Relaxed structures: In0.5625Ga0.4375As/In0.1875Al0.4375Ga0.375As0.625Sb0.375 on InP(001)

Each layer is strained to the substrate's lattice, and an alloy is one quasirandom cell.

Bulk In0.1875Al0.4375Ga0.375As0.625Sb0.375, strained in its (001) plane (7 Al, 10 As, 6 Ga, 3 In and 6 Sb atoms), relaxed in r2SCAN+rVV10:
32
Lattice="8.3226 0 0 0 8.3226 0 0 0 11.8761" pbc="T T T"
Ga 0.061 0.046 0.637
Ga 0.058 4.114 0.642
Ga 4.084 0.161 0.729
Al 4.067 3.994 0.729
As 2.039 0.138 2.103
As 2.035 4.019 2.11
Sb 6.267 0.05 2.203
Sb 6.266 4.118 2.205
In 2.08 6.245 3.534
Al 1.962 2.077 3.626
Ga 6.242 6.247 3.718
Al 6.375 2.084 3.844
As 0.061 2.089 5.217
Sb 4.117 2.08 5.179
Sb 4.201 6.242 5.331
Sb 8.285 6.243 5.323
Ga 0.01 0.145 6.731
Al 4.161 0.063 6.849
Al 0.011 4.008 6.756
Al 4.162 4.097 6.85
As 2.05 0.134 8.144
As 2.055 4.024 8.148
As 6.281 0.139 8.159
As 6.276 4.02 8.162
In 1.988 6.245 9.542
In 6.348 6.244 9.594
Al 2.067 2.077 9.656
Ga 6.255 2.078 9.69
As 4.142 2.08 11.05
As 0.014 2.081 11.065
As 0.039 6.24 11.244
Sb 4.137 6.248 11.246

A superlattice of the two layers (10 Al, 37 As, 21 Ga, 17 In and 11 Sb atoms), relaxed in r2SCAN:
96
Lattice="8.3226 0 0 0 8.3226 0 0 0 35.5295" pbc="T T T"
In 8.315 0.053 0.847
In 8.32 4.101 0.773
In 4.172 0.008 0.927
Ga 4.173 4.159 0.864
As 6.177 4.128 2.309
As 2.156 4.232 2.255
As 2.06 8.24 2.437
As 6.264 0.03 2.49
Ga 2.079 6.175 3.749
Ga 6.246 6.183 3.728
In 2.094 2.136 3.828
Ga 6.23 2.141 3.799
As 4.17 6.145 5.097
As 8.317 6.133 5.108
As 8.209 2.186 5.246
As 4.279 2.176 5.263
Ga 4.201 4.211 6.622
Ga 8.285 4.204 6.631
In 4.2 8.272 6.637
In 8.279 8.28 6.65
As 2.085 4.175 7.93
As 6.239 4.275 8.047
As 2.092 0.008 8.144
As 6.224 8.217 8.261
In 6.224 2.148 9.61
In 2.108 2.159 9.613
In 2.105 6.184 9.611
Ga 6.228 6.18 9.604
As 8.214 6.208 11.012
As 0 2.102 11.145
As 4.28 6.125 11.101
As 4.172 2.209 11.229
In 4.212 8.288 12.598
In 8.265 8.27 12.611
Ga 4.215 4.212 12.651
In 8.276 4.205 12.666
As 2.186 4.292 14.036
As 2.083 8.2 14.087
As 6.143 4.179 14.204
As 6.231 8.313 14.259
In 2.097 2.096 15.463
Ga 2.118 6.234 15.529
Ga 6.217 2.094 15.568
Ga 6.204 6.235 15.617
As 8.254 2.101 16.945
As 0.038 6.224 16.897
As 4.22 2.084 16.996
As 4.117 6.254 16.999
Ga 0.043 4.175 18.301
Al 4.078 4.151 18.341
Ga 0.049 8.312 18.259
Ga 4.098 0.028 18.352
As 2.041 0.099 19.704
As 2.047 4.06 19.718
Sb 6.252 4.177 19.847
Sb 6.269 8.307 19.837
Al 1.979 2.077 21.195
In 2.074 6.247 21.182
Al 6.361 2.08 21.407
Ga 6.244 6.245 21.413
As 0.058 2.09 22.779
Sb 4.118 2.075 22.769
Sb 4.186 6.242 22.979
Sb 8.295 6.243 22.973
Ga 0.009 0.163 24.328
Al 0.011 3.99 24.352
Al 4.154 0.076 24.46
Al 4.155 4.079 24.459
As 2.042 0.139 25.744
As 2.046 4.015 25.75
As 6.28 0.141 25.752
As 6.278 4.014 25.755
In 1.99 6.244 27.139
Al 2.059 2.072 27.249
In 6.347 6.243 27.187
Ga 6.259 2.074 27.275
As 4.139 2.079 28.613
As 0.013 2.072 28.654
As 0.037 6.244 28.844
Sb 4.14 6.246 28.842
Ga 0.058 0.053 30.122
Ga 0.057 4.103 30.097
Ga 4.082 0.179 30.174
Al 4.064 3.973 30.175
As 2.06 0.152 31.569
As 2.04 3.994 31.556
Sb 6.259 4.072 31.647
Sb 6.24 0.077 31.669
In 2.118 6.231 32.945
Al 1.983 2.082 33.115
Ga 6.2 6.227 33.096
Al 6.369 2.087 33.357
Sb 8.264 6.262 34.624
As 0.08 2.054 34.679
Sb 4.115 2.152 34.725
Sb 4.215 6.175 34.751
